Relaxed point defects in SnTe3O8 (Ia-3)

Each is one defect in a periodic cell, named by the atoms that it adds and removes. Nearby atoms may have rearranged, and its site needn't be the most stable one. Unless it was free, the lattice is the bulk crystal's, which may come from another functional.

N in place of one O atom (NO31Sn4Te12, charge -1), loosely relaxed in r2SCAN:
48
Lattice="5.6285 5.6285 -5.6285 5.6285 5.6285 5.6285 5.6285 -5.6285 -5.6285" pbc="T T T"
O 9.667 1.065 -6.385
O 12.824 4.525 -6.39
Te 8.438 2.27 -5.633
Te 14.074 3.345 -5.625
Sn 5.646 5.639 -5.617
O 7.195 1.071 -4.89
O 15.315 4.544 -4.878
O 6.397 -1.571 -4.565
O 11.993 1.563 -4.556
O 10.504 4.04 -4.564
O 4.847 -4.08 -4.518
O 10.154 -0.763 -4.068
O 4.534 0.782 -4.107
O 6.739 4.847 -4.07
O 12.337 6.365 -4.066
O 9.376 1.869 -3.758
O 13.131 3.745 -3.767
N 7.53 7.529 -3.725
Te 11.244 2.804 -3.358
Te 5.722 -2.863 -3.344
Te 7.923 5.723 -2.858
Te 3.36 0.031 -2.826
Te 8.979 -0.011 -2.807
Te 13.534 5.619 -2.824
Te 5.655 2.803 -2.273
Te 11.268 8.447 -2.287
O 3.817 1.834 -1.891
O 13.129 7.496 -1.883
O 7.463 3.742 -1.815
O 4.516 -0.779 -1.571
O 10.186 0.751 -1.58
O 12.333 4.869 -1.589
O 6.698 6.399 -1.568
O 6.408 1.531 -1.094
O 4.847 4.063 -1.119
O 10.507 7.193 -1.112
O 12.018 9.683 -1.082
O 1.561 1.107 -0.78
O 9.692 4.519 -0.79
Sn 5.608 -0.004 -0.024
Te 8.438 3.359 0.021
Sn 5.624 5.605 -0.025
Sn 11.238 5.605 -0.008
Te 2.765 2.29 0.098
O 4.065 1.071 0.77
O 7.159 4.532 0.775
O 9.373 3.819 1.827
O 3.774 3.768 3.765

N in place of one O atom (NO31Sn4Te12, charge +1), loosely relaxed in r2SCAN:
48
Lattice="5.6285 5.6285 -5.6285 5.6285 5.6285 5.6285 5.6285 -5.6285 -5.6285" pbc="T T T"
O 7.47 1.82 -7.47
O 9.712 1.088 -6.47
O 12.773 4.576 -6.339
Te 8.439 2.244 -5.665
Te 14.039 3.385 -5.61
Sn 11.151 5.668 -5.57
O 7.239 1.017 -4.875
O 15.327 4.552 -4.852
O 11.985 1.651 -4.707
O 4.905 -4.125 -4.451
O 10.404 4.14 -4.413
O 6.343 -1.588 -4.248
O 10.236 -0.778 -4.096
O 4.622 0.61 -4.052
O 6.87 4.917 -4.132
O 12.236 6.374 -3.982
N 7.408 -2.7 -3.887
O 9.412 1.825 -3.808
O 13.109 3.765 -3.763
Te 11.205 2.757 -3.385
Te 5.52 -2.99 -3.099
Te 9.009 -0.079 -2.836
Te 3.337 -0.025 -2.826
Te 13.514 5.581 -2.835
Te 8.029 5.347 -2.746
Te 5.572 2.712 -2.339
Te 11.265 8.425 -2.271
O 3.785 1.844 -2.009
O 7.63 3.658 -1.918
O 9.436 9.404 -1.838
O 6.759 6.341 -1.733
O 10.173 0.745 -1.585
O 4.459 -0.775 -1.504
O 12.422 4.777 -1.504
O 4.926 4.091 -1.238
O 10.481 7.144 -1.125
O 12.045 9.65 -1.058
O 6.31 1.607 -1.009
O 1.527 1.169 -0.765
O 9.8 4.392 -0.709
Te 2.744 2.453 -0.1
Sn 5.643 5.624 -0.071
Sn 11.297 5.625 -0.043
Te 8.492 3.287 0.091
O 7.282 4.616 0.649
O 3.888 1.22 0.789
O 9.31 3.675 1.943
Sn 5.647 5.613 5.605

N in place of one O atom (NO31Sn4Te12, charge +3), loosely relaxed in r2SCAN:
48
Lattice="5.6285 5.6285 -5.6285 5.6285 5.6285 5.6285 5.6285 -5.6285 -5.6285" pbc="T T T"
Te 10.714 2.317 -8.38
O 12.852 4.554 -6.353
O 9.473 0.757 -6.251
Te 8.405 2.206 -5.615
Te 14.081 3.356 -5.581
Sn 11.255 5.609 -5.606
O 11.888 1.77 -4.909
O 7.017 1.225 -4.81
O 15.395 4.491 -4.829
O 5.094 -4.129 -4.421
O 10.419 4.189 -4.366
O 6.97 4.84 -4.235
O 4.554 0.621 -4.089
O 6.911 -1.398 -4.042
O 12.286 6.395 -4.026
O 10.458 -0.645 -3.847
O 9.351 1.878 -3.753
O 13.113 3.748 -3.756
N 6.942 -2.547 -3.702
O 3.823 -1.981 -3.741
Te 11.266 2.791 -3.426
Te 3.365 -0.168 -2.867
Te 9.032 0.043 -2.779
Te 7.972 5.409 -2.801
Te 13.493 5.637 -2.791
Te 11.185 8.514 -2.393
Te 5.632 2.743 -2.329
O 3.763 1.868 -2.006
O 9.394 -1.834 -1.904
O 7.617 3.721 -1.93
O 6.499 6.319 -1.885
O 13.063 7.421 -1.83
O 4.58 -0.85 -1.584
O 12.407 4.805 -1.457
O 10.051 0.84 -1.419
O 10.351 7.202 -1.286
O 6.394 1.498 -1.172
O 12.02 9.671 -1.162
O 4.976 3.9 -0.975
O 1.558 1.102 -0.811
O 9.874 4.374 -0.755
Te 2.894 2.306 -0.309
Sn 11.203 5.816 -0.165
Te 8.526 3.306 -0.017
Sn 5.635 5.584 0.008
Sn 11.287 11.206 -0.04
O 7.42 4.709 0.61
O 3.986 1.139 0.673

N in place of one O atom (NO31Sn4Te12, atomic moments summing to 0.7 μB), loosely relaxed in r2SCAN:
48
Lattice="5.6285 5.6285 -5.6285 5.6285 5.6285 5.6285 5.6285 -5.6285 -5.6285" pbc="T T T"
O 7.498 1.864 -7.499
O 9.687 1.081 -6.393
O 12.816 4.521 -6.394
Te 8.443 2.274 -5.634
Te 14.068 3.345 -5.621
O 7.2 1.08 -4.874
O 15.314 4.549 -4.885
O 4.869 -4.079 -4.497
O 6.376 -1.554 -4.516
O 12.01 1.567 -4.546
O 10.494 4.057 -4.547
O 10.157 -0.766 -4.073
O 4.525 0.766 -4.082
O 6.761 4.861 -4.076
O 12.343 6.379 -4.059
O 9.389 1.865 -3.763
O 13.127 3.758 -3.767
Te 11.248 2.81 -3.354
Te 5.611 -2.797 -3.314
Te 3.337 0.021 -2.822
Te 8.981 -0.002 -2.816
Te 7.944 5.614 -2.799
Te 13.536 5.62 -2.817
Te 5.652 2.809 -2.293
Te 11.271 8.44 -2.285
O 3.774 1.864 -1.897
O 7.497 3.728 -1.86
O 4.519 -0.753 -1.572
O 10.186 0.748 -1.578
O 12.348 4.86 -1.568
O 6.739 6.379 -1.556
O 6.392 1.549 -1.104
O 4.878 4.058 -1.112
O 10.502 7.188 -1.109
O 12.012 9.685 -1.082
O 1.558 1.133 -0.764
O 9.688 4.527 -0.76
Sn 0.009 0.003 0.002
Sn 5.625 -0.003 -0.009
Te 2.836 2.316 -0.019
Te 8.444 3.34 0.015
Sn 5.629 5.62 -0.008
Sn 11.253 5.624 -0.004
O 4.08 1.115 0.749
O 7.184 4.527 0.759
N 1.809 1.809 1.807
O 9.362 3.775 1.859
O 3.741 3.736 3.733

N in place of one O atom (NO31Sn4Te12, charge +2, atomic moments summing to 0.7 μB), loosely relaxed in r2SCAN:
48
Lattice="5.6285 5.6285 -5.6285 5.6285 5.6285 5.6285 5.6285 -5.6285 -5.6285" pbc="T T T"
O 10.404 1.243 -9.877
Te 10.843 2.421 -8.509
O 7.497 1.836 -7.49
O 9.561 0.873 -6.347
O 12.852 4.601 -6.348
Te 8.447 2.255 -5.639
Te 14.045 3.324 -5.625
Sn 11.233 5.637 -5.581
O 7.083 1.268 -4.823
O 11.934 1.735 -4.839
O 15.431 4.342 -4.846
O 10.422 4.184 -4.369
O 6.807 -1.287 -4.314
O 6.971 4.869 -4.208
N 6.843 -2.551 -4.058
O 4.562 0.677 -4.047
O 12.28 6.408 -4.014
O 10.407 -0.689 -3.919
O 3.861 -1.939 -3.754
O 9.403 1.869 -3.778
O 13.108 3.751 -3.786
Te 11.253 2.783 -3.405
Te 3.363 -0.111 -2.837
Te 9.022 -0.017 -2.795
Te 8.021 5.399 -2.786
Te 13.518 5.618 -2.822
Te 5.564 2.733 -2.337
Te 11.234 8.449 -2.321
O 3.722 1.87 -1.962
O 7.64 3.702 -1.933
O 6.615 6.348 -1.855
O 4.541 -0.795 -1.537
O 12.409 4.826 -1.509
O 10.055 0.788 -1.431
O 10.457 7.171 -1.155
O 12.04 9.695 -1.152
O 6.338 1.554 -1.113
O 4.96 3.982 -1.058
O 1.488 1.164 -0.741
O 9.879 4.371 -0.745
Te 2.819 2.364 -0.203
Te 8.51 3.306 -0.034
Sn 5.643 5.61 -0.016
Sn 11.294 5.702 -0.041
Sn 11.252 11.191 -0.003
O 7.408 4.704 0.599
O 3.925 1.153 0.731
O 3.76 3.75 3.724
